Relaxed point defects in Ru4SeS7 (Pm)

Each is one defect in a periodic cell, named by the atoms that it adds and removes. Nearby atoms may have rearranged, and its site needn't be the most stable one. Unless it was free, the lattice is the bulk crystal's, which may come from another functional.

Se in place of one S atom (Ru24S41Se7, charge +2), loosely relaxed in r2SCAN:
72
Lattice="-4.6349 7.2033 -5.7206 -4.6349 -7.2033 -5.7206 -4.5654 0 11.3609" pbc="T T T"
Se -8.34 0.046 -9.279
Ru -6.954 -1.837 -8.579
Ru -6.953 2.076 -8.579
S -10.218 0.021 -7.914
S -7.874 -1.8 -6.419
S -7.862 1.867 -6.399
Ru -9.279 0.011 -5.802
Ru -4.664 -3.599 -5.718
Ru -4.64 0 -5.713
S -6.066 -5.411 -5.068
S -6.058 -1.798 -5.062
S -6.015 5.38 -5.051
S -6.004 1.814 -5.037
S -8.326 -3.596 -3.56
S -3.84 -3.582 -3.594
Se -8.337 0.013 -3.586
S -8.314 3.604 -3.552
Se -3.686 -0.055 -3.524
S -3.704 3.586 -3.531
Ru -6.93 -5.371 -2.867
Ru -6.929 -1.826 -2.866
Ru -6.902 1.832 -2.878
Ru -6.889 5.372 -2.875
Ru -2.302 1.797 -2.839
S -5.566 -3.597 -2.17
S -10.196 0.014 -2.217
S -5.585 -0.018 -2.181
S -5.495 3.593 -2.197
S -7.844 -5.392 -0.71
S -3.222 -1.853 -0.672
S -7.848 -1.799 -0.718
S -7.817 1.812 -0.724
S -3.229 1.801 -0.687
S -7.815 5.397 -0.721
Ru -9.245 0.01 -0.099
Ru -4.645 -0.01 -0.069
Ru -9.202 3.598 -0.056
Ru -9.216 -3.596 -0.042
Ru -4.619 -3.6 -0.017
Ru -0.034 0.002 -0.041
Ru -4.606 3.601 -0.028
S -6.022 -5.404 0.634
S -10.62 -1.801 0.599
S -6.018 -1.808 0.638
S -5.986 1.797 0.632
S -10.621 1.854 0.584
S -5.993 5.402 0.624
S -8.292 -3.594 2.133
Se -8.253 0.015 2.076
Se -3.693 -0.013 2.141
S -8.222 3.601 2.107
Ru -6.904 -5.37 2.821
Ru -6.879 -1.837 2.829
Ru -6.854 1.833 2.816
Ru -6.863 5.375 2.816
S -10.097 -3.612 3.458
S -5.466 -3.609 3.49
S -5.544 -0.013 3.511
Se -10.196 0.054 3.484
S -9.963 3.602 3.521
S -5.456 3.603 3.499
S -7.822 -5.375 4.963
S -7.811 -1.816 4.975
S -7.76 1.796 5.001
S -7.778 5.411 4.98
Ru -4.609 -0.011 5.638
Ru -9.161 3.597 5.642
S -5.976 -1.858 6.311
S -5.966 1.791 6.335
Se -3.673 -0.02 7.838
Ru -6.861 -2.039 8.516
S -5.554 -0.044 9.205

Se in place of one S atom (Ru24S41Se7, charge +4), loosely relaxed in r2SCAN:
72
Lattice="-4.6349 7.2033 -5.7206 -4.6349 -7.2033 -5.7206 -4.5654 0 11.3609" pbc="T T T"
Se -8.347 0.029 -9.293
S -10.252 -0.023 -7.912
S -7.851 -1.794 -6.41
Se -7.875 1.863 -6.425
Ru -9.313 -0.028 -5.795
Ru -4.682 -3.602 -5.727
S -6.072 -5.429 -5.077
S -6.072 -1.779 -5.08
S -6.031 5.336 -5.077
S -5.979 1.854 -5.045
S -8.335 -3.602 -3.561
S -3.844 -3.598 -3.617
Se -3.711 -0.029 -3.564
Se -8.335 0.057 -3.585
S -8.461 3.613 -3.614
S -3.642 3.603 -3.566
Ru -6.939 -5.404 -2.873
Ru -2.326 -2.042 -2.861
Ru -6.941 -1.795 -2.879
Ru -6.912 2.043 -2.885
Ru -6.908 5.16 -2.887
S -5.592 -3.594 -2.184
S -10.207 0.029 -2.224
S -5.616 0.018 -2.193
S -5.384 3.599 -2.149
S -7.87 -5.406 -0.718
S -3.252 -1.854 -0.695
S -7.872 -1.781 -0.724
S -3.208 1.79 -0.691
S -7.839 1.858 -0.722
S -7.834 5.347 -0.714
Ru -9.234 -3.598 -0.059
Ru -9.273 0.022 -0.106
Ru -4.66 -0.001 -0.083
Ru -9.237 3.601 -0.065
Ru -4.689 -3.565 -0.014
Ru -0.047 -0.012 -0.045
Ru -4.596 3.592 -0.036
S -6.08 -5.418 0.617
S -10.618 -1.787 0.588
S -6.087 -1.775 0.617
S -10.644 1.844 0.55
S -6.002 1.801 0.626
S -6.012 5.376 0.631
S -8.327 -3.599 2.123
Se -3.689 -0.058 2.132
Se -8.328 0.032 2.101
S -8.244 3.6 2.107
Ru -11.504 2.05 2.728
Ru -6.937 -5.377 2.813
Ru -11.507 -1.795 2.78
Ru -6.931 -1.823 2.822
Ru -6.864 1.824 2.8
Ru -6.872 5.375 2.806
S -10.098 -3.6 3.443
S -5.552 -3.601 3.505
S -5.563 -0.032 3.5
S -10.196 0.052 3.465
S -9.969 3.601 3.489
S -5.467 3.6 3.486
S -7.852 -5.385 4.953
S -7.848 -1.815 4.959
S -7.763 1.801 4.973
S -7.776 5.415 4.973
Ru -9.226 0.007 5.596
Ru -4.63 -0.022 5.621
Ru -9.155 3.604 5.622
S -6.013 -1.852 6.298
S -5.975 1.782 6.31
Se -3.696 -0.032 7.826
Ru -6.865 1.796 8.5
S -5.57 -0.057 9.193

S in place of one Ru atom (Ru23S43Se6, charge +2), loosely relaxed in r2SCAN:
72
Lattice="-4.6349 7.2033 -5.7206 -4.6349 -7.2033 -5.7206 -4.5654 0 11.3609" pbc="T T T"
Se -8.393 -0.083 -9.287
S -6.951 1.799 -8.564
S -10.232 0.018 -7.896
S -7.854 -1.821 -6.402
S -7.903 1.791 -6.295
Ru -9.266 -0.006 -5.779
Ru -4.666 -0.005 -5.748
S -6.042 -5.399 -5.069
S -6.044 -1.81 -5.057
S -6.033 5.396 -5.061
S -6.006 1.806 -5.043
S -8.314 -3.602 -3.558
S -3.763 -3.511 -3.578
Se -8.332 -0.009 -3.563
S -8.304 3.616 -3.552
Se -3.717 0.004 -3.542
S -3.698 3.594 -3.534
Ru -6.902 -5.364 -2.873
Ru -6.911 -1.832 -2.865
Ru -6.904 1.834 -2.871
Ru -6.891 5.379 -2.863
S -5.501 -3.608 -2.192
S -10.198 -0.008 -2.227
S -5.585 -0.004 -2.181
S -5.493 3.597 -2.194
S -7.836 -5.384 -0.718
S -7.832 -1.82 -0.716
S -3.215 -1.807 -0.686
S -7.818 1.824 -0.721
S -3.215 1.817 -0.691
S -7.827 5.398 -0.718
Ru -9.221 -3.604 -0.054
Ru -9.259 0.002 -0.104
Ru -4.631 0.002 -0.065
Ru -9.224 3.608 -0.064
Ru -4.592 -3.602 -0.018
Ru -4.604 3.599 -0.021
S -10.584 1.815 0.471
S -6.017 -5.408 0.631
S -10.615 -1.812 0.596
S -6.004 -1.798 0.627
S -6 1.801 0.632
S -6.008 5.387 0.632
S -8.281 -3.597 2.119
Se -8.302 0.016 2.103
Se -3.693 0.004 2.147
S -8.277 3.599 2.13
Ru -6.889 -5.368 2.806
Ru -11.485 -1.842 2.798
Ru -6.88 -1.832 2.811
Ru -6.891 1.836 2.825
Ru -6.88 5.369 2.812
S -10.078 -3.613 3.465
S -5.465 -3.588 3.476
S -10.115 -0.125 3.527
S -5.558 0.001 3.501
S -5.467 3.598 3.49
S -10.009 3.701 3.497
S -7.818 -5.379 4.948
S -7.795 -1.807 4.973
S -7.794 1.816 4.986
S -7.789 5.399 4.978
Ru -9.194 -3.592 5.639
Ru -4.612 0.001 5.622
Ru -9.189 3.613 5.649
S -5.984 -1.802 6.315
S -5.981 1.798 6.325
Se -3.669 -0.002 7.831
Ru -6.861 -1.834 8.515
Ru -6.857 1.832 8.516
S -5.532 -0.001 9.204
Ru -4.58 0.004 11.323

S in place of one Ru atom (Ru23S43Se6, charge +4), loosely relaxed in r2SCAN:
72
Lattice="-4.6349 7.2033 -5.7206 -4.6349 -7.2033 -5.7206 -4.5654 0 11.3609" pbc="T T T"
Se -8.397 -0.104 -9.278
S -6.951 1.788 -8.557
S -10.235 0.027 -7.89
S -7.85 -1.825 -6.393
S -7.913 1.791 -6.293
Ru -9.263 -0.006 -5.777
Ru -4.622 -3.595 -5.697
S -6.04 -5.404 -5.067
S -6.052 -1.805 -5.059
S -6.027 1.809 -5.056
S -6.036 5.396 -5.066
S -8.318 -3.598 -3.56
S -3.766 -3.467 -3.576
Se -8.333 -0.004 -3.562
S -8.311 3.62 -3.554
Se -3.719 0.013 -3.549
S -3.705 3.595 -3.538
Ru -6.9 -5.362 -2.87
Ru -6.907 -1.827 -2.865
Ru -6.902 1.845 -2.878
Ru -6.883 5.369 -2.866
S -5.503 -3.611 -2.183
S -10.2 -0.013 -2.227
S -5.581 -0.006 -2.185
S -5.478 3.603 -2.197
S -7.833 -5.383 -0.714
S -7.823 -1.821 -0.716
S -3.213 -1.808 -0.679
S -7.807 1.825 -0.724
S -3.212 1.818 -0.686
S -7.815 5.4 -0.714
Ru -9.221 -3.605 -0.054
Ru -9.261 -0.005 -0.107
Ru -4.63 0.002 -0.066
Ru -9.222 3.609 -0.069
Ru -4.591 -3.596 -0.015
Ru -4.602 3.598 -0.023
S -10.574 1.811 0.471
S -6.024 -5.404 0.634
S -10.616 -1.815 0.591
S -6.016 -1.802 0.625
S -5.999 1.8 0.627
S -6.015 5.383 0.632
S -8.301 -3.598 2.12
Se -8.291 0.017 2.095
Se -3.694 0.005 2.147
S -8.288 3.584 2.115
Ru -6.89 -5.355 2.812
Ru -6.888 -1.854 2.81
Ru -11.481 -1.828 2.802
Ru -6.892 1.84 2.821
Ru -6.886 5.364 2.818
S -10.074 -3.616 3.473
S -5.454 -3.591 3.482
S -10.105 -0.158 3.518
S -5.558 -0.007 3.501
S -5.459 3.592 3.493
S -10.01 3.743 3.493
S -7.799 -5.381 4.963
S -7.789 -1.815 4.978
S -7.795 1.821 4.984
S -7.784 5.401 4.984
Ru -9.238 -0.003 5.591
Ru -4.617 0.004 5.624
Ru -9.201 3.611 5.632
S -5.984 -1.801 6.305
S -5.985 1.801 6.322
Se -3.67 -0.007 7.835
Ru -6.864 -1.863 8.512
Ru -6.859 1.834 8.516
S -5.531 0.009 9.205
Ru -4.572 0.006 11.332

S in place of one Ru atom (Ru23S43Se6, charge -2), loosely relaxed in r2SCAN:
72
Lattice="-4.6349 7.2033 -5.7206 -4.6349 -7.2033 -5.7206 -4.5654 0 11.3609" pbc="T T T"
Se -8.464 0 -9.439
S -10.26 -0.01 -7.845
S -7.903 -1.79 -6.429
S -7.905 1.797 -6.43
Ru -4.695 -0.003 -5.765
Ru -4.646 -3.558 -5.704
Ru -9.312 0.001 -5.748
Ru -4.655 3.553 -5.696
S -6.06 -5.406 -5.059
S -6.077 -1.812 -5.066
S -6.078 1.791 -5.066
S -6.055 5.406 -5.057
S -8.314 -3.61 -3.572
Se -8.355 0.003 -3.553
Se -3.739 -0.002 -3.558
S -8.314 3.608 -3.57
S -3.733 -3.605 -3.526
S -3.735 3.599 -3.525
Ru -6.938 -5.358 -2.865
Ru -6.933 -1.83 -2.869
Ru -2.323 -1.842 -2.866
Ru -6.931 1.832 -2.863
Ru -6.94 5.35 -2.862
S -5.528 -3.605 -2.198
S -10.246 0.001 -2.185
S -5.6 -0.003 -2.181
S -5.534 3.6 -2.191
S -7.833 -5.417 -0.721
S -7.843 -1.813 -0.715
S -3.215 -1.839 -0.666
S -7.838 1.825 -0.713
S -3.21 1.843 -0.659
S -7.839 5.422 -0.717
S -12.647 0.055 -0.5
Ru -9.244 0.002 -0.09
Ru -4.648 -0.002 -0.056
Ru -9.184 -3.631 -0.034
Ru -4.645 -3.614 -0.03
Ru -9.18 3.634 -0.026
Ru -4.642 3.611 -0.028
S -6.021 -5.417 0.643
S -10.573 -1.89 0.619
S -6.001 -1.799 0.637
S -5.996 1.79 0.641
S -10.549 1.881 0.638
S -6.025 5.411 0.651
S -8.275 -3.584 2.12
Se -8.318 0.002 2.12
Se -3.69 -0.001 2.143
S -8.27 3.584 2.128
Ru -6.878 -5.308 2.807
Ru -11.517 -1.823 2.776
Ru -6.893 -1.817 2.82
Ru -11.506 1.821 2.773
Ru -6.889 1.818 2.821
Ru -6.881 5.306 2.828
S -10.119 -3.594 3.472
S -5.444 -3.569 3.479
S -10.218 -0.008 3.466
S -5.561 -0.003 3.51
S -10.12 3.59 3.48
S -5.446 3.571 3.483
S -7.658 -5.065 4.97
S -7.834 -1.787 4.968
S -7.838 1.793 4.968
S -7.666 5.079 4.983
Ru -4.62 0 5.634
S -5.984 -1.798 6.345
S -5.986 1.788 6.343
Se -3.723 0 7.89
Ru -6.887 1.839 8.493
S -5.626 -0.004 9.174

S in place of one Ru atom (Ru23S43Se6, charge +3, atomic moments summing to 0.9 μB), relaxed in r2SCAN:
72
Lattice="-4.6349 7.2033 -5.7206 -4.6349 -7.2033 -5.7206 -4.5654 0 11.3609" pbc="T T T"
Se -8.396 -0.098 -9.287
S -6.952 1.786 -8.566
S -10.235 0.023 -7.893
S -7.855 -1.82 -6.394
S -7.911 1.786 -6.293
Ru -9.275 -0.006 -5.777
Ru -4.669 -0.005 -5.761
S -6.04 -5.397 -5.07
S -6.047 -1.809 -5.06
S -6.02 1.807 -5.056
S -6.034 5.396 -5.068
S -8.318 -3.602 -3.556
S -3.765 -3.487 -3.576
Se -8.332 -0.007 -3.562
S -8.31 3.618 -3.552
Se -3.719 0.007 -3.545
S -3.706 3.593 -3.531
Ru -6.901 -5.366 -2.875
Ru -6.908 -1.831 -2.868
Ru -6.902 1.84 -2.878
Ru -6.89 5.379 -2.872
S -5.504 -3.614 -2.188
S -10.197 -0.011 -2.227
S -5.585 -0.005 -2.186
S -5.492 3.605 -2.195
S -7.833 -5.387 -0.716
S -7.825 -1.819 -0.716
S -3.216 -1.803 -0.682
S -7.813 1.821 -0.727
S -3.216 1.816 -0.688
S -7.819 5.403 -0.72
Ru -9.213 -3.605 -0.05
Ru -9.26 -0.002 -0.102
Ru -4.638 0.002 -0.068
Ru -9.215 3.609 -0.064
Ru -4.588 -3.598 -0.021
Ru -4.602 3.599 -0.021
S -10.575 1.815 0.472
S -6.021 -5.401 0.635
S -10.612 -1.818 0.594
S -6.01 -1.801 0.628
S -6.003 1.803 0.628
S -6.015 5.381 0.635
S -8.284 -3.596 2.127
Se -8.298 0.019 2.1
Se -3.696 0.006 2.143
S -8.281 3.592 2.127
Ru -6.889 -5.367 2.812
Ru -11.488 -1.831 2.801
Ru -6.882 -1.834 2.814
Ru -6.89 1.836 2.823
Ru -6.882 5.368 2.819
S -10.075 -3.613 3.468
S -5.461 -3.588 3.479
S -10.115 -0.146 3.523
S -5.554 0.001 3.502
S -5.463 3.595 3.494
S -10.007 3.727 3.5
S -7.804 -5.381 4.959
S -7.79 -1.809 4.975
S -7.794 1.817 4.984
S -7.784 5.402 4.984
Ru -4.616 0.001 5.627
Ru -9.19 3.612 5.643
Ru -9.185 -3.593 5.65
S -5.982 -1.805 6.307
S -5.981 1.802 6.323
Se -3.668 -0.005 7.834
Ru -6.861 -1.858 8.511
Ru -6.859 1.835 8.516
S -5.534 0.004 9.2
Ru -4.578 0.007 11.324

S in place of one Ru atom (Ru23S43Se6, charge +1, atomic moments summing to 0.7 μB), loosely relaxed in r2SCAN:
72
Lattice="-4.6349 7.2033 -5.7206 -4.6349 -7.2033 -5.7206 -4.5654 0 11.3609" pbc="T T T"
Se -8.377 -0.073 -9.289
S -10.225 0.009 -7.901
S -7.866 -1.816 -6.397
S -7.851 1.791 -6.361
Ru -9.288 0 -5.768
Ru -4.648 -3.588 -5.731
Ru -4.661 -0.022 -5.741
S -6.045 -5.397 -5.065
S -6.061 -1.812 -5.055
S -6.058 1.795 -5.069
S -6.04 5.396 -5.06
S -8.321 -3.603 -3.552
S -3.799 -3.478 -3.563
Se -8.34 0.006 -3.565
S -8.314 3.604 -3.552
Se -3.734 0.01 -3.535
S -3.72 3.589 -3.533
Ru -6.909 -5.366 -2.877
Ru -6.934 -1.826 -2.857
Ru -6.914 1.837 -2.859
Ru -6.908 5.375 -2.864
S -5.506 -3.591 -2.198
S -10.197 0 -2.21
S -5.599 -0.002 -2.174
S -5.507 3.599 -2.189
S -7.83 -5.387 -0.718
S -7.837 -1.818 -0.714
S -3.224 -1.803 -0.678
S -7.817 1.818 -0.713
S -3.224 1.814 -0.686
S -7.83 5.404 -0.72
Ru -9.254 -0.013 -0.082
Ru -4.645 0.001 -0.057
Ru -9.215 -3.607 -0.049
Ru -4.601 -3.602 -0.011
Ru -9.205 3.616 -0.044
Ru -4.61 3.599 -0.016
S -10.544 1.817 0.511
S -6.003 -5.399 0.637
S -10.62 -1.826 0.606
S -6.001 -1.808 0.635
S -6.007 1.803 0.644
S -6.004 5.392 0.638
S -8.281 -3.599 2.125
Se -8.297 -0.019 2.125
Se -3.696 0.006 2.15
S -8.269 3.627 2.145
S -11.184 1.812 2.486
Ru -6.898 -5.367 2.824
Ru -11.494 -1.867 2.802
Ru -6.869 -1.838 2.818
Ru -6.9 1.832 2.838
Ru -6.868 5.377 2.822
S -10.09 -3.622 3.462
S -5.466 -3.597 3.494
S -10.091 -0.22 3.538
S -5.561 0.001 3.508
S -5.475 3.594 3.5
S -9.996 3.773 3.497
S -7.883 -5.381 4.927
S -7.796 -1.815 4.981
S -7.815 1.809 4.988
S -7.795 5.401 4.984
Ru -4.615 0.003 5.628
Ru -9.191 3.613 5.648
S -5.987 -1.801 6.327
S -5.986 1.8 6.329
Se -3.667 -0.002 7.832
Ru -6.86 -1.812 8.526
Ru -6.864 1.832 8.516
S -5.541 0.008 9.198
Ru -4.594 0.002 11.314

S in place of one Ru atom (Ru23S43Se6, charge -1, atomic moments summing to 0.8 μB), loosely relaxed in r2SCAN:
72
Lattice="-4.6349 7.2033 -5.7206 -4.6349 -7.2033 -5.7206 -4.5654 0 11.3609" pbc="T T T"
Se -8.383 0.002 -9.396
S -10.279 -0.007 -7.886
S -7.896 -1.796 -6.438
S -7.897 1.801 -6.435
Ru -9.301 -0.001 -5.784
Ru -4.695 -0.003 -5.77
Ru -4.647 -3.547 -5.708
Ru -4.652 3.543 -5.703
S -6.082 -5.373 -5.061
S -6.078 -1.804 -5.071
S -6.076 1.789 -5.067
S -6.076 5.369 -5.062
S -8.326 -3.599 -3.567
Se -8.357 0.001 -3.572
Se -3.742 0 -3.561
S -8.326 3.601 -3.563
S -3.736 -3.591 -3.525
S -3.736 3.593 -3.525
Ru -6.948 -5.356 -2.868
Ru -6.929 -1.826 -2.875
Ru -6.935 1.829 -2.869
Ru -6.941 5.35 -2.864
S -5.53 -3.606 -2.196
S -10.228 0 -2.203
S -5.597 -0.001 -2.184
S -5.532 3.598 -2.191
S -7.833 -5.421 -0.714
S -7.84 -1.807 -0.717
S -3.212 -1.833 -0.667
S -7.835 1.817 -0.713
S -3.208 1.838 -0.66
S -7.841 5.423 -0.711
S -12.72 0.047 -0.38
Ru -9.254 0.003 -0.098
Ru -4.652 -0.003 -0.056
Ru -9.176 -3.629 -0.034
Ru -4.634 -3.611 -0.032
Ru -9.174 3.629 -0.026
Ru -4.635 3.608 -0.029
S -6.021 -5.412 0.637
S -10.568 -1.898 0.613
S -6.004 -1.804 0.63
S -5.998 1.794 0.636
S -10.548 1.888 0.633
S -6.029 5.408 0.64
S -8.277 -3.587 2.129
Se -8.314 -0.001 2.113
Se -3.699 -0.004 2.141
S -8.275 3.589 2.136
Ru -6.884 -5.326 2.826
Ru -11.505 -1.837 2.769
Ru -6.887 -1.818 2.816
Ru -11.507 1.838 2.769
Ru -6.89 1.819 2.817
Ru -6.878 5.323 2.833
S -10.114 -3.599 3.473
S -5.446 -3.576 3.486
S -10.202 -0.002 3.46
S -5.559 -0.002 3.515
S -10.114 3.595 3.478
S -5.445 3.573 3.486
S -7.673 -5.069 4.983
S -7.827 -1.783 4.968
S -7.827 1.789 4.97
S -7.673 5.078 4.989
Ru -4.623 -0.001 5.642
S -5.987 -1.804 6.339
S -5.986 1.794 6.339
Se -3.724 -0.003 7.902
Ru -6.886 -1.836 8.492
Ru -6.889 1.837 8.49
S -5.625 -0.001 9.171

Se in place of one S atom (Ru48S83Se13, charge +1, atomic moments summing to 1 μB), relaxed in r2SCAN:
144
Lattice="4.6581 -7.2033 11.4145 -4.6581 -7.2033 -11.4145 9.1771 0 -11.3341" pbc="T T T"
S 3.568 -7.198 -19.208
S 5.927 -9.026 -17.72
S 5.928 -5.37 -17.715
Ru 4.521 -7.201 -17.094
S 3.153 -9.006 -16.391
S 3.149 -5.401 -16.391
S 5.479 -10.805 -14.869
Se 0.852 -7.204 -14.91
Se 5.464 -7.203 -14.882
S 5.477 -3.601 -14.864
Ru 2.275 -9.035 -14.203
Ru 6.882 -9.041 -14.176
Ru 2.271 -5.372 -14.206
Ru 6.881 -5.367 -14.173
S -1.023 -7.203 -13.547
S 3.595 -7.202 -13.514
S 8.2 -7.203 -13.476
S 8.292 -3.604 -13.495
S 1.344 -9.016 -12.056
S 1.348 -5.392 -12.057
S 5.952 -9.016 -12.025
S 5.958 -5.395 -12.02
Ru 4.572 -10.806 -11.354
Ru -0.069 -7.202 -11.435
Ru 4.538 -7.204 -11.394
Ru 9.154 -7.209 -11.36
Ru 4.578 -3.602 -11.351
Ru 9.17 -10.8 -11.333
S 7.775 -12.603 -10.678
S -1.445 -9.018 -10.734
S 3.177 -9.015 -10.698
S 7.771 -9.006 -10.673
S -1.445 -5.378 -10.738
S 3.183 -5.394 -10.698
S 7.784 -5.401 -10.669
S 7.787 -1.805 -10.674
Se 0.931 -7.198 -9.26
S 0.896 -10.804 -9.202
S 5.498 -10.806 -9.174
S 10.047 -10.782 -9.173
Se -3.737 -7.192 -9.244
Se 5.486 -7.201 -9.189
S 0.917 -3.604 -9.211
S 5.508 -3.602 -9.171
Ru -2.347 -9.079 -8.553
Ru -2.346 -5.27 -8.552
Ru 6.902 -12.574 -8.485
Ru 2.303 -9.041 -8.509
Ru 6.898 -9.036 -8.48
Ru 2.314 -5.367 -8.51
Ru 6.908 -5.372 -8.481
Ru 6.912 -1.833 -8.485
S 3.703 -10.811 -7.828
S 8.286 -10.801 -7.792
Se -1.004 -7.193 -7.848
S 3.627 -7.206 -7.816
S 8.225 -7.211 -7.787
S 3.713 -3.597 -7.826
S 8.307 -3.607 -7.8
S 5.98 -12.596 -6.33
S 1.382 -9.012 -6.343
S 5.978 -9.016 -6.326
S 10.592 -9.03 -6.294
S 1.394 -5.396 -6.338
S 5.984 -5.393 -6.326
S 10.591 -5.393 -6.298
S 5.986 -1.812 -6.33
Ru -0.015 -10.804 -5.688
Ru 4.597 -10.808 -5.659
Ru -0.026 -7.199 -5.677
Ru 4.57 -7.205 -5.697
Ru 9.177 -7.207 -5.673
Ru -0.005 -3.605 -5.681
Ru 4.604 -3.6 -5.656
Ru 9.202 -10.804 -5.628
Ru 9.206 -3.604 -5.631
S 3.198 -12.604 -5.006
S -1.408 -9.01 -5.02
S 3.204 -9.012 -4.997
S 7.804 -9.007 -4.973
S -1.404 -5.393 -5.012
S 3.21 -5.394 -4.993
S 7.809 -5.402 -4.974
S 3.204 -1.805 -5.002
S 0.917 -10.802 -3.511
S 5.532 -10.805 -3.481
Se 0.911 -7.205 -3.489
Se 5.511 -7.205 -3.49
Se 10.122 -7.205 -3.465
S 0.916 -3.603 -3.502
S 5.533 -3.6 -3.477
Ru 2.315 -12.572 -2.822
Ru 2.323 -9.041 -2.808
Ru 6.932 -9.037 -2.786
Ru 11.542 -9.039 -2.761
Ru 2.322 -5.366 -2.806
Ru 6.929 -5.372 -2.788
Ru 11.54 -5.368 -2.765
Ru 2.318 -1.837 -2.819
S -0.885 -10.807 -2.171
S 3.735 -10.81 -2.14
S 8.339 -10.808 -2.108
S 3.644 -7.204 -2.121
S 8.252 -7.204 -2.099
S 12.861 -7.205 -2.073
S 3.732 -3.6 -2.134
S 8.338 -3.604 -2.111
S 1.388 -12.586 -0.672
S 1.393 -9.019 -0.661
S 1.395 -5.395 -0.656
S 1.39 -1.816 -0.667
S 6.009 -9.016 -0.635
S 10.617 -9.015 -0.608
S 6.004 -5.396 -0.635
S 10.612 -5.393 -0.612
Ru 4.625 -10.807 0.03
Ru 4.586 -7.207 -0.003
Ru 9.198 -7.205 0.02
Ru 13.815 -7.198 0.044
Ru 0.005 -3.607 0.007
Ru 4.621 -3.602 0.034
S 3.221 -9.024 0.687
S 7.836 -9.01 0.717
S 3.222 -5.398 0.692
S 7.83 -5.399 0.716
Se 0.928 -7.216 2.183
Se 5.531 -7.209 2.199
Se 10.144 -7.205 2.225
S 0.914 -3.625 2.178
Ru 2.338 -9.092 2.879
Ru 6.956 -9.036 2.906
Ru 2.336 -5.375 2.879
Ru 6.947 -5.372 2.905
S 3.795 -10.798 3.575
S 3.652 -7.214 3.566
S 8.275 -7.203 3.595
S 3.752 -3.612 3.559
S 6.038 -9.015 5.063
S 6.027 -5.394 5.058
Ru 4.604 -7.21 5.685
Ru 9.225 -7.204 5.711
S 3.245 -9.015 6.389
S 3.243 -5.398 6.383
Se 5.556 -7.203 7.891
